Relaxed structures from a DFT study of a vacancy of Ti in TiO2 (I41/amd)

They can include metastable forms and reference structures, such as a clean host or a free molecule. Learned potentials proposed many of the starting structures, and made any amorphous part.

A periodic cell (O108Ti53, net moment 2 μB), relaxed in HSE06:
161
Lattice="-3.7593 7.5187 9.5863 -7.5187 3.7593 -9.5863 -13.1577 -1.8797 4.7931" pbc="T T T"
Ti -9.382 3.848 -7.127
O -11.283 3.822 -6.715
O -7.521 3.771 -6.742
O -13.151 3.814 -5.194
O -9.411 3.842 -5.158
Ti -11.287 3.732 -4.79
Ti -15.058 3.757 -4.787
Ti -7.491 3.778 -4.774
O -18.786 1.879 -4.368
O -15.017 1.895 -4.362
O -11.274 1.904 -4.375
O -7.525 1.887 -4.369
O -3.745 1.87 -4.373
O -7.477 5.641 -4.365
O -11.284 5.788 -4.164
O -11.281 3.7 -2.758
O -18.79 3.762 -2.821
O -15.009 3.771 -2.807
O -7.542 3.763 -2.795
Ti -18.774 1.845 -2.403
Ti -11.278 1.766 -2.35
Ti -15.02 1.876 -2.392
Ti -7.529 1.872 -2.396
Ti -3.75 1.865 -2.412
Ti -15.013 5.641 -2.397
Ti -7.534 5.648 -2.389
O -11.609 7.955 -2.418
Ti -11.28 5.409 -2.34
O -5.636 1.843 -1.998
O -16.91 1.902 -1.972
O -13.153 1.856 -1.977
O -9.398 1.864 -1.974
O -16.89 5.66 -1.982
O -13.139 5.686 -1.956
O -9.433 5.722 -1.977
O -7.514 1.849 -0.423
O -18.787 1.872 -0.405
O -15.037 1.878 -0.416
O -11.269 1.853 -0.416
O -3.761 1.906 -0.429
O -18.77 5.647 -0.425
O -15.027 5.621 -0.417
O -11.285 5.626 -0.373
O -7.532 5.652 -0.424
Ti -9.551 9.415 -0.111
O -11.38 9.455 -0.127
Ti -13.166 1.812 0.024
Ti -16.91 1.877 0.001
Ti -9.384 1.874 0.015
Ti -5.623 1.867 -0.028
Ti -16.9 5.642 0.011
Ti -20.642 5.654 0.009
Ti -9.404 5.686 0.03
Ti -13.164 5.623 0.051
Ti -13.107 9.414 0.279
O -13.145 -0.001 0.389
O -9.396 -0.014 0.427
O -5.563 -0.025 0.401
O -16.909 3.76 0.422
O -13.155 3.758 0.43
O -9.401 3.757 0.408
O -5.668 3.751 0.381
O -16.848 7.536 0.407
O -9.421 7.54 0.425
O -1.968 0.037 0.499
O -13.188 7.501 0.498
O -5.675 1.861 1.943
O -16.927 1.874 1.977
O -13.174 1.863 1.976
O -9.402 1.872 1.976
O -1.823 1.908 1.994
O -20.661 5.633 1.973
O -16.929 5.644 1.972
O -13.157 5.612 2.023
O -9.406 5.648 1.972
O -5.654 5.629 1.961
O -16.894 9.405 1.966
O -9.386 9.408 2.037
O -13.203 9.417 2.108
Ti -13.166 -0.119 2.346
Ti -5.718 3.761 2.331
Ti -9.417 -0.006 2.4
Ti -5.651 0.016 2.404
Ti -16.933 3.747 2.392
Ti -13.167 3.683 2.385
Ti -9.438 3.773 2.365
Ti -16.951 7.511 2.427
Ti -9.388 7.574 2.398
Ti -13.157 7.433 2.454
Ti -20.764 7.502 2.459
O -3.751 3.717 2.694
O -15.046 -0.003 2.819
O -11.282 -0.026 2.81
O -7.508 -0.022 2.819
O -11.286 3.741 2.805
O -18.805 3.762 2.811
O -15.049 3.757 2.811
O -7.546 3.756 2.77
O -18.779 7.526 2.824
O -15.036 7.488 2.835
O -11.274 7.519 2.831
O -7.511 7.515 2.814
O -22.518 7.464 2.881
O -5.662 3.692 4.298
O -13.164 -0.045 4.378
O -9.398 -0.002 4.37
O -16.924 3.745 4.369
O -13.16 3.746 4.372
O -9.404 3.766 4.358
O -20.649 7.532 4.417
O -16.904 7.538 4.379
O -13.155 7.508 4.405
O -9.392 7.518 4.389
Ti -3.742 3.785 4.51
Ti -15.029 0.002 4.776
Ti -11.306 -0.024 4.786
Ti -11.277 3.745 4.787
Ti -7.52 3.745 4.758
Ti -18.799 3.776 4.784
Ti -15.035 3.768 4.767
Ti -18.848 7.526 4.787
Ti -15.052 7.5 4.771
Ti -11.257 7.534 4.793
Ti -7.486 7.504 4.769
O -3.745 5.511 4.924
O -15.011 1.88 5.191
O -11.27 1.875 5.201
O -7.542 1.881 5.215
O -18.78 5.638 5.208
O -15.053 5.636 5.207
O -11.307 5.638 5.215
O -7.52 5.623 5.167
O -7.483 3.772 6.745
O -15.025 3.761 6.761
O -11.269 3.761 6.757
O -18.809 7.522 6.781
O -15.029 7.499 6.773
O -11.295 7.514 6.774
O -7.453 7.484 6.761
Ti -7.763 5.633 7.141
Ti -14.924 1.894 7.151
Ti -11.227 1.859 7.168
Ti -15.12 5.606 7.208
Ti -11.407 5.63 7.152
Ti -18.773 5.653 7.187
O -5.016 4.928 7.27
O -13.106 1.913 7.585
O -16.92 5.637 7.56
O -13.177 5.63 7.633
O -9.468 5.646 7.593
O -7.291 5.631 8.909
O -14.992 1.811 9.105
O -18.786 5.611 9.162
O -15.051 5.614 9.184
O -11.269 5.625 9.202
Ti -13.215 5.615 9.634
Ti -9.478 5.63 9.608
Ti -16.932 5.462 9.719
O -13.171 3.747 10.006
O -17.003 5.642 11.517
O -13.179 5.63 11.575

A periodic cell (O108Ti53, charge -4), relaxed in HSE06:
161
Lattice="-3.7593 7.5187 9.5863 -7.5187 3.7593 -9.5863 -13.1577 -1.8797 4.7931" pbc="T T T"
Ti -9.403 3.763 -7.189
O -11.293 3.772 -6.765
O -7.546 3.771 -6.779
O -13.169 3.742 -5.205
O -9.406 3.779 -5.212
Ti -15.066 3.722 -4.782
Ti -11.271 3.734 -4.773
Ti -7.502 3.761 -4.812
O -18.774 1.873 -4.39
O -15.102 1.879 -4.426
O -11.23 1.878 -4.421
O -7.52 1.88 -4.387
O -3.773 1.87 -4.377
O -11.293 5.627 -4.369
O -7.523 5.646 -4.377
O -18.822 3.769 -2.828
O -15.077 3.765 -2.814
O -11.248 3.758 -2.81
O -7.487 3.769 -2.823
O -11.276 7.487 -2.811
Ti -18.774 1.886 -2.398
Ti -7.532 1.883 -2.388
Ti -3.748 1.891 -2.397
Ti -15.024 5.621 -2.392
Ti -11.29 5.627 -2.395
Ti -7.511 5.632 -2.396
Ti -14.94 1.883 -2.279
O -13.161 1.879 -2.332
Ti -11.375 1.883 -2.278
O -16.98 1.879 -2.016
O -9.332 1.881 -2.016
O -5.608 1.877 -1.981
O -16.929 5.642 -1.979
O -13.164 5.62 -1.979
O -9.388 5.632 -1.975
O -15.122 1.886 -0.47
O -11.192 1.883 -0.468
O -18.83 1.885 -0.434
O -7.479 1.882 -0.43
O -3.748 1.894 -0.423
O -18.805 5.645 -0.428
O -7.51 5.644 -0.422
O -15.053 5.658 -0.419
O -11.269 5.652 -0.415
O -11.279 9.399 -0.405
Ti -16.857 1.88 -0.042
Ti -9.457 1.879 -0.045
Ti -5.642 1.884 -0.015
Ti -20.685 5.64 -0.009
Ti -16.921 5.642 0.001
Ti -13.159 5.578 0.043
Ti -9.4 5.634 -0.004
Ti -13.16 9.381 0.02
Ti -9.409 9.399 0
O -9.38 -0.01 0.417
O -5.629 0.001 0.425
O -1.9 0.007 0.42
O -16.937 3.774 0.421
O -9.375 3.769 0.42
O -5.63 3.763 0.424
O -16.924 7.526 0.429
O -9.391 7.515 0.421
O -13.164 7.551 0.435
O -13.162 -0.087 0.469
O -13.164 3.843 0.471
O -16.899 1.885 1.98
O -9.413 1.881 1.98
O -5.645 1.882 1.983
O -1.893 1.893 1.973
O -20.672 5.637 1.972
O -16.921 5.65 1.98
O -9.401 5.642 1.979
O -5.643 5.639 1.981
O -13.159 5.701 2.017
O -16.929 9.403 1.983
O -13.17 9.424 1.987
O -9.423 9.393 1.97
Ti -13.162 0.096 2.279
O -13.159 1.881 2.333
Ti -13.162 3.661 2.28
Ti -9.41 0.015 2.399
Ti -5.641 0.009 2.418
Ti -16.899 3.746 2.393
Ti -9.41 3.747 2.393
Ti -5.64 3.759 2.397
Ti -20.673 7.514 2.401
Ti -16.916 7.516 2.415
Ti -13.165 7.495 2.399
Ti -9.398 7.517 2.397
O -15.037 -0.032 2.811
O -11.277 -0.033 2.806
O -7.524 0.004 2.814
O -18.792 3.771 2.816
O -15.043 3.798 2.815
O -11.274 3.792 2.813
O -7.52 3.762 2.813
O -3.763 3.765 2.811
O -22.552 7.491 2.82
O -18.8 7.517 2.819
O -15.048 7.543 2.83
O -11.273 7.543 2.824
O -7.523 7.52 2.816
O -13.157 -0.049 4.422
O -9.407 0.031 4.363
O -9.396 3.746 4.368
O -5.644 3.749 4.371
O -16.917 3.752 4.37
O -13.158 3.823 4.427
O -20.681 7.49 4.372
O -16.926 7.535 4.387
O -13.152 7.495 4.391
O -9.395 7.51 4.373
Ti -15.013 -0.008 4.774
Ti -11.332 -0.007 4.766
Ti -7.537 3.741 4.793
Ti -18.78 3.776 4.794
Ti -15.001 3.787 4.783
Ti -11.323 3.769 4.769
Ti -3.765 3.761 4.809
Ti -11.28 7.529 4.794
Ti -7.514 7.519 4.798
Ti -18.807 7.563 4.818
Ti -15.031 7.572 4.821
O -15.021 1.89 5.206
O -11.295 1.887 5.2
O -7.512 1.879 5.217
O -18.784 5.636 5.22
O -15.069 5.647 5.225
O -11.251 5.643 5.216
O -7.525 5.629 5.216
O -3.763 5.598 5.225
O -15.042 3.764 6.773
O -11.277 3.762 6.768
O -7.531 3.754 6.771
O -18.83 7.513 6.775
O -15.005 7.516 6.782
O -11.251 7.514 6.767
O -7.513 7.508 6.769
Ti -15.047 1.881 7.169
Ti -11.277 1.878 7.172
Ti -15.053 5.65 7.188
Ti -11.275 5.635 7.186
Ti -7.512 5.631 7.19
Ti -18.785 5.65 7.195
Ti -3.764 5.651 7.182
O -13.163 1.89 7.604
O -13.151 5.638 7.609
O -9.397 5.633 7.615
O -5.65 5.606 7.617
O -16.919 5.653 7.607
O -15.039 1.868 9.163
O -18.807 5.615 9.168
O -15.028 5.619 9.17
O -11.274 5.636 9.167
O -7.527 5.642 9.172
Ti -13.166 5.646 9.587
Ti -9.4 5.647 9.596
Ti -16.917 5.697 9.632
O -13.155 3.754 10.006
O -16.92 5.572 11.603
O -13.158 5.631 11.565

A periodic cell (O108Ti53, net moment 2 μB), relaxed in DD-r2SCAN (16.6% exact exchange):
161
Lattice="-3.7584 7.5168 9.5413 -7.5168 3.7584 -9.5413 -13.1544 -1.8792 4.7706" pbc="T T T"
Ti -9.381 3.851 -7.096
O -11.28 3.83 -6.69
O -7.52 3.769 -6.721
O -13.149 3.815 -5.164
O -9.408 3.844 -5.129
Ti -11.285 3.741 -4.766
Ti -15.055 3.756 -4.766
Ti -7.49 3.776 -4.754
O -18.784 1.88 -4.359
O -11.272 1.908 -4.358
O -7.526 1.889 -4.357
O -3.747 1.87 -4.359
O -7.474 5.642 -4.352
O -15.017 1.896 -4.35
O -11.283 5.782 -4.153
O -18.786 3.763 -2.802
O -15.003 3.772 -2.788
O -7.543 3.765 -2.776
O -11.276 3.705 -2.736
Ti -18.771 1.847 -2.397
Ti -15.017 1.877 -2.381
Ti -7.528 1.874 -2.387
Ti -3.748 1.867 -2.401
Ti -15.01 5.641 -2.387
Ti -7.532 5.65 -2.379
O -11.657 7.964 -2.413
Ti -11.276 1.771 -2.341
Ti -11.277 5.415 -2.325
O -5.634 1.84 -1.998
O -16.906 1.904 -1.971
O -13.15 1.858 -1.973
O -9.396 1.866 -1.971
O -16.886 5.662 -1.981
O -13.136 5.691 -1.953
O -9.432 5.734 -1.975
O -18.784 1.872 -0.399
O -15.033 1.876 -0.407
O -11.267 1.853 -0.405
O -7.511 1.854 -0.416
O -3.761 1.912 -0.421
O -18.765 5.646 -0.419
O -15.024 5.618 -0.41
O -11.283 5.628 -0.363
O -7.531 5.653 -0.415
Ti -9.559 9.414 -0.118
O -11.387 9.454 -0.126
Ti -13.162 1.811 0.025
Ti -16.907 1.879 -0.001
Ti -9.382 1.877 0.014
Ti -5.623 1.87 -0.029
Ti -16.897 5.642 0.01
Ti -20.636 5.654 0.007
Ti -9.401 5.688 0.031
Ti -13.163 5.623 0.051
Ti -13.117 9.413 0.276
O -13.142 -0.006 0.384
O -9.388 -0.011 0.417
O -5.563 -0.02 0.393
O -16.906 3.759 0.412
O -13.153 3.756 0.42
O -9.399 3.76 0.398
O -5.667 3.754 0.373
O -16.846 7.533 0.398
O -9.423 7.542 0.415
O -1.977 0.037 0.485
O -13.192 7.503 0.484
O -5.675 1.865 1.94
O -16.924 1.874 1.973
O -13.17 1.862 1.974
O -9.398 1.875 1.973
O -1.82 1.91 1.988
O -20.65 5.634 1.969
O -16.928 5.644 1.969
O -13.154 5.613 2.018
O -5.649 5.632 1.959
O -9.401 5.651 1.971
O -16.878 9.405 1.958
O -9.385 9.408 2.027
O -13.206 9.416 2.101
Ti -13.163 -0.12 2.338
Ti -5.713 3.763 2.321
Ti -9.415 -0.004 2.387
Ti -5.65 0.019 2.39
Ti -16.928 3.747 2.381
Ti -13.164 3.682 2.373
Ti -9.435 3.775 2.355
Ti -13.156 7.434 2.443
Ti -20.766 7.503 2.443
Ti -16.949 7.511 2.414
Ti -9.386 7.576 2.386
O -3.75 3.716 2.678
O -15.042 0.006 2.799
O -11.279 -0.023 2.789
O -7.506 -0.024 2.798
O -11.283 3.745 2.784
O -18.801 3.762 2.791
O -15.046 3.759 2.79
O -7.543 3.759 2.752
O -22.525 7.456 2.85
O -18.779 7.531 2.803
O -15.035 7.486 2.816
O -11.273 7.522 2.809
O -7.508 7.517 2.795
O -5.659 3.696 4.288
O -9.402 3.765 4.343
O -13.162 -0.043 4.365
O -9.396 0.001 4.356
O -16.92 3.747 4.354
O -13.157 3.749 4.358
O -20.655 7.533 4.397
O -16.905 7.54 4.365
O -13.154 7.509 4.39
O -9.39 7.52 4.374
Ti -3.74 3.785 4.496
Ti -7.518 3.744 4.733
Ti -15.032 3.774 4.746
Ti -15.052 7.502 4.749
Ti -7.482 7.506 4.744
Ti -15.027 0.006 4.752
Ti -11.303 -0.02 4.763
Ti -18.795 3.779 4.761
Ti -11.275 3.751 4.764
Ti -18.849 7.527 4.761
Ti -11.255 7.531 4.769
O -3.741 5.512 4.905
O -7.522 5.624 5.135
O -15.008 1.884 5.161
O -11.268 1.877 5.169
O -7.542 1.883 5.184
O -18.778 5.641 5.176
O -15.051 5.638 5.177
O -11.302 5.639 5.18
O -15.024 3.764 6.737
O -11.266 3.764 6.731
O -7.474 3.775 6.721
O -15.026 7.499 6.748
O -11.295 7.514 6.746
O -7.434 7.481 6.738
O -18.804 7.523 6.754
Ti -14.923 1.898 7.117
Ti -11.225 1.863 7.131
Ti -11.401 5.632 7.125
Ti -7.755 5.634 7.102
O -5.051 4.956 7.241
Ti -15.113 5.61 7.18
Ti -18.764 5.654 7.155
O -13.104 1.916 7.542
O -16.915 5.64 7.526
O -9.46 5.65 7.534
O -13.174 5.631 7.588
O -7.335 5.629 8.9
O -14.989 1.811 9.071
O -18.78 5.609 9.126
O -15.042 5.616 9.15
O -11.255 5.626 9.151
Ti -13.195 5.616 9.585
Ti -9.441 5.63 9.558
Ti -16.922 5.461 9.678
O -13.164 3.748 9.95
O -17.001 5.635 11.478
O -13.176 5.631 11.526

A periodic cell (O108Ti53, charge -4), relaxed in DD-r2SCAN (16.6% exact exchange):
161
Lattice="-3.7584 7.5168 9.5413 -7.5168 3.7584 -9.5413 -13.1544 -1.8792 4.7706" pbc="T T T"
Ti -9.401 3.762 -7.155
O -7.541 3.769 -6.755
O -11.289 3.77 -6.739
O -13.164 3.738 -5.171
O -9.402 3.781 -5.181
Ti -15.062 3.72 -4.757
Ti -7.5 3.759 -4.789
Ti -11.267 3.731 -4.748
O -18.766 1.873 -4.375
O -15.103 1.879 -4.407
O -11.222 1.879 -4.403
O -7.52 1.88 -4.372
O -3.772 1.869 -4.362
O -11.29 5.627 -4.355
O -7.519 5.644 -4.363
O -18.815 3.768 -2.809
O -15.074 3.764 -2.791
O -11.244 3.758 -2.787
O -7.487 3.767 -2.802
O -11.272 7.489 -2.791
Ti -18.768 1.887 -2.385
Ti -7.533 1.883 -2.374
Ti -3.749 1.89 -2.385
Ti -15.022 5.619 -2.381
Ti -11.287 5.627 -2.384
Ti -7.51 5.631 -2.384
Ti -14.935 1.883 -2.261
O -13.157 1.879 -2.331
Ti -11.374 1.883 -2.261
O -16.969 1.879 -2.009
O -9.337 1.881 -2.009
O -5.611 1.875 -1.978
O -16.924 5.642 -1.977
O -13.16 5.621 -1.977
O -9.386 5.633 -1.972
O -15.111 1.885 -0.453
O -11.197 1.883 -0.451
O -18.822 1.884 -0.425
O -7.481 1.881 -0.42
O -3.749 1.893 -0.415
O -18.8 5.644 -0.42
O -7.508 5.644 -0.412
O -15.05 5.657 -0.411
O -11.266 5.651 -0.407
O -11.277 9.398 -0.397
Ti -16.85 1.88 -0.039
Ti -9.457 1.878 -0.041
Ti -5.641 1.883 -0.014
Ti -20.68 5.638 -0.009
Ti -16.918 5.641 0.001
Ti -13.156 5.574 0.04
Ti -9.397 5.633 -0.004
Ti -13.156 9.378 0.02
Ti -9.407 9.398 0
O -9.377 -0.011 0.409
O -5.627 0.001 0.417
O -1.903 0.005 0.412
O -16.933 3.773 0.412
O -9.372 3.768 0.411
O -5.63 3.762 0.415
O -16.92 7.524 0.421
O -13.161 7.546 0.426
O -9.39 7.514 0.413
O -13.159 -0.079 0.452
O -13.162 3.834 0.454
O -16.897 1.884 1.978
O -9.41 1.88 1.978
O -5.644 1.881 1.981
O -1.892 1.892 1.969
O -20.667 5.635 1.97
O -16.918 5.648 1.978
O -9.397 5.641 1.976
O -5.641 5.638 1.978
O -13.155 5.693 2.01
O -16.923 9.401 1.981
O -13.166 9.419 1.985
O -9.419 9.392 1.969
Ti -13.159 0.097 2.262
O -13.155 1.881 2.332
Ti -13.159 3.659 2.263
Ti -9.407 0.015 2.388
Ti -5.64 0.008 2.408
Ti -16.896 3.745 2.382
Ti -9.408 3.746 2.381
Ti -5.639 3.759 2.386
Ti -20.667 7.512 2.391
Ti -16.912 7.515 2.405
Ti -13.163 7.491 2.386
Ti -9.396 7.516 2.386
O -15.034 -0.032 2.789
O -11.274 -0.034 2.784
O -7.521 0.003 2.797
O -18.788 3.77 2.797
O -15.04 3.798 2.793
O -11.271 3.791 2.791
O -7.518 3.761 2.794
O -3.762 3.764 2.791
O -22.547 7.493 2.799
O -18.795 7.516 2.801
O -15.044 7.539 2.81
O -11.272 7.539 2.803
O -7.522 7.517 2.796
O -9.406 0.033 4.35
O -13.155 -0.054 4.404
O -16.913 3.75 4.357
O -9.395 3.744 4.354
O -5.642 3.75 4.357
O -13.155 3.827 4.409
O -20.676 7.486 4.358
O -16.921 7.538 4.375
O -13.149 7.489 4.376
O -9.394 7.51 4.359
Ti -15.007 -0.009 4.749
Ti -11.329 -0.008 4.742
Ti -11.321 3.768 4.744
Ti -7.535 3.74 4.77
Ti -18.775 3.775 4.772
Ti -14.996 3.785 4.758
Ti -3.763 3.761 4.786
Ti -11.278 7.527 4.772
Ti -7.513 7.517 4.775
Ti -18.802 7.561 4.798
Ti -15.026 7.57 4.801
O -15.014 1.888 5.172
O -11.297 1.886 5.167
O -7.509 1.878 5.186
O -18.778 5.636 5.189
O -15.068 5.646 5.193
O -11.245 5.642 5.185
O -7.524 5.628 5.184
O -3.761 5.6 5.192
O -15.037 3.762 6.746
O -11.275 3.76 6.741
O -7.53 3.754 6.746
O -11.252 7.512 6.743
O -7.513 7.506 6.744
O -18.826 7.512 6.752
O -15.001 7.514 6.758
Ti -15.043 1.88 7.134
Ti -11.274 1.877 7.137
Ti -3.763 5.653 7.146
Ti -18.781 5.649 7.161
Ti -15.049 5.648 7.154
Ti -11.272 5.633 7.152
Ti -7.511 5.629 7.156
O -13.16 1.889 7.561
O -13.147 5.635 7.566
O -9.395 5.632 7.573
O -5.648 5.607 7.574
O -16.915 5.65 7.564
O -15.035 1.868 9.125
O -18.802 5.613 9.131
O -15.024 5.617 9.133
O -11.271 5.634 9.131
O -7.524 5.639 9.135
Ti -13.162 5.644 9.542
Ti -9.397 5.645 9.552
Ti -16.913 5.698 9.584
O -13.152 3.754 9.953
O -13.153 5.629 11.518
O -16.916 5.578 11.551

A periodic cell (O108Ti53, net moment 2 μB), relaxed in r2SCAN:
161
Lattice="-3.7774 7.5549 9.5809 -7.5549 3.7774 -9.5809 -13.221 -1.8887 4.7904" pbc="T T T"
Ti -9.427 3.87 -7.126
O -7.558 3.785 -6.753
O -11.338 3.851 -6.721
O -13.216 3.836 -5.182
O -9.455 3.863 -5.149
Ti -15.132 3.775 -4.786
Ti -11.342 3.762 -4.787
Ti -7.527 3.796 -4.775
O -18.877 1.888 -4.38
O -15.092 1.905 -4.371
O -11.33 1.918 -4.378
O -7.563 1.899 -4.378
O -3.767 1.879 -4.38
O -7.513 5.671 -4.373
O -11.338 5.807 -4.178
O -18.882 3.782 -2.81
O -15.078 3.79 -2.796
O -7.582 3.785 -2.784
O -11.332 3.724 -2.742
O -11.733 8.003 -2.462
Ti -11.332 1.779 -2.351
Ti -18.864 1.855 -2.407
Ti -15.092 1.886 -2.39
Ti -7.566 1.883 -2.397
Ti -3.767 1.875 -2.412
Ti -15.084 5.669 -2.397
Ti -7.572 5.678 -2.389
Ti -11.334 5.446 -2.337
O -5.662 1.849 -2.01
O -16.991 1.916 -1.982
O -13.216 1.867 -1.984
O -9.444 1.877 -1.983
O -16.971 5.692 -1.993
O -13.203 5.72 -1.965
O -9.479 5.768 -1.987
O -18.878 1.882 -0.397
O -15.108 1.884 -0.405
O -11.324 1.862 -0.403
O -7.549 1.864 -0.414
O -3.78 1.922 -0.419
O -15.1 5.644 -0.408
O -18.86 5.674 -0.418
O -11.34 5.662 -0.363
O -7.569 5.68 -0.414
O -11.442 9.502 -0.121
Ti -9.61 9.46 -0.122
Ti -13.229 1.819 0.026
Ti -16.993 1.889 0
Ti -9.43 1.888 0.015
Ti -5.652 1.88 -0.029
Ti -20.741 5.683 0.007
Ti -16.983 5.671 0.011
Ti -9.449 5.718 0.03
Ti -13.229 5.65 0.051
Ti -13.188 9.457 0.279
O -13.207 -0.008 0.385
O -9.433 -0.011 0.416
O -5.588 -0.019 0.391
O -16.99 3.779 0.411
O -13.217 3.775 0.419
O -9.447 3.78 0.396
O -5.694 3.773 0.372
O -16.928 7.571 0.396
O -9.466 7.581 0.415
O -1.986 0.036 0.481
O -13.26 7.54 0.482
O -17.009 1.884 1.986
O -13.237 1.871 1.987
O -9.445 1.884 1.985
O -5.707 1.874 1.952
O -1.829 1.918 2
O -13.219 5.641 2.03
O -20.752 5.664 1.98
O -17.014 5.673 1.981
O -9.45 5.68 1.982
O -5.676 5.661 1.971
O -16.961 9.452 1.968
O -9.43 9.455 2.042
O -13.276 9.463 2.114
Ti -13.229 -0.121 2.349
Ti -5.743 3.782 2.33
Ti -9.462 -0.004 2.397
Ti -5.678 0.019 2.4
Ti -13.231 3.699 2.383
Ti -17.015 3.766 2.391
Ti -9.483 3.795 2.364
Ti -17.035 7.549 2.424
Ti -9.432 7.614 2.397
Ti -20.871 7.54 2.453
Ti -13.222 7.47 2.454
O -3.769 3.731 2.685
O -15.117 0.008 2.808
O -11.337 -0.023 2.797
O -7.544 -0.027 2.805
O -18.896 3.781 2.8
O -15.121 3.779 2.799
O -11.34 3.764 2.792
O -7.581 3.78 2.76
O -15.111 7.524 2.824
O -18.875 7.571 2.81
O -11.33 7.562 2.817
O -7.546 7.552 2.804
O -22.646 7.489 2.855
O -5.687 3.713 4.31
O -13.228 -0.044 4.387
O -9.444 0.001 4.377
O -17.005 3.765 4.376
O -13.223 3.766 4.379
O -9.449 3.786 4.364
O -13.22 7.549 4.411
O -20.762 7.572 4.416
O -16.991 7.579 4.386
O -9.436 7.556 4.398
Ti -3.761 3.799 4.513
Ti -15.104 0.006 4.773
Ti -11.361 -0.02 4.783
Ti -18.89 3.799 4.781
Ti -15.107 3.793 4.765
Ti -11.332 3.77 4.784
Ti -7.557 3.764 4.754
Ti -15.128 7.541 4.768
Ti -7.519 7.543 4.766
Ti -18.946 7.565 4.779
Ti -11.311 7.569 4.789
O -3.759 5.543 4.92
O -15.084 1.893 5.181
O -11.323 1.886 5.186
O -7.581 1.892 5.202
O -18.874 5.67 5.192
O -15.125 5.667 5.195
O -11.36 5.668 5.197
O -7.556 5.652 5.155
O -15.103 3.783 6.77
O -11.323 3.782 6.762
O -7.509 3.793 6.753
O -15.1 7.537 6.779
O -7.467 7.519 6.771
O -18.903 7.561 6.784
O -11.353 7.553 6.778
Ti -14.997 1.908 7.148
Ti -7.792 5.662 7.134
Ti -11.279 1.871 7.16
Ti -15.191 5.638 7.211
Ti -18.86 5.684 7.185
Ti -11.459 5.66 7.154
O -5.089 4.989 7.305
O -13.171 1.927 7.57
O -17.002 5.671 7.552
O -13.242 5.659 7.617
O -9.507 5.679 7.559
O -7.377 5.658 8.944
O -15.066 1.821 9.115
O -18.873 5.641 9.167
O -15.119 5.646 9.191
O -11.311 5.655 9.19
Ti -13.262 5.645 9.624
Ti -9.486 5.659 9.597
Ti -17.009 5.487 9.721
O -13.229 3.768 9.987
O -17.087 5.659 11.532
O -13.245 5.658 11.576
